Relaxed crystal structures

NdOs4P12 (Im-3), relaxed in r2SCAN:
{"group": "Im-3", "cell": {"a": 8.096}, "sites": [["Nd", "2a", 0, 0, 0], ["Os", "8c", 0.25, 0.25, 0.25], ["P", "24g", 0, 0.143, 0.3572]]}

Ta24Os5Ir3 (Im-3), relaxed in PBEsol:
{"group": "Im-3", "cell": {"a": 10.225}, "sites": [["Os", "2a", 0, 0, 0], ["Ir", "6b", 0, 0.5, 0.5], ["Os", "8c", 0.25, 0.25, 0.25], ["Ta", "24g", 0, 0.2492, 0.1253], ["Ta", "24g", 0, 0.2502, 0.3748]]}

Ta24Os5Ir3 (Im-3), relaxed in r2SCAN:
{"group": "Im-3", "cell": {"a": 10.269}, "sites": [["Os", "2a", 0, 0, 0], ["Ir", "6b", 0, 0.5, 0.5], ["Os", "8c", 0.25, 0.25, 0.25], ["Ta", "24g", 0, 0.2491, 0.1254], ["Ta", "24g", 0, 0.2501, 0.3748]]}

Nb3OsN (Im-3), relaxed in r2SCAN:
{"group": "Im-3", "cell": {"a": 8.402}, "sites": [["Os", "2a", 0, 0, 0], ["Os", "6b", 0, 0.5, 0.5], ["N", "8c", 0.25, 0.25, 0.25], ["Nb", "24g", 0, 0.2139, 0.2785]]}

Nb3OsO (Im-3), relaxed in r2SCAN:
{"group": "Im-3", "cell": {"a": 8.394}, "sites": [["Os", "2a", 0, 0, 0], ["Os", "6b", 0, 0.5, 0.5], ["O", "8c", 0.25, 0.25, 0.25], ["Nb", "24g", 0, 0.2144, 0.2751]]}

Nb2O (P-31m), relaxed in r2SCAN:
{"group": "P-31m", "cell": {"a": 5.247, "c": 5.159}, "sites": [["Nb", "6k", 0.3222, 0, 0.2476], ["O", "1a", 0, 0, 0], ["O", "2d", "1/3", "2/3", 0.5]]}
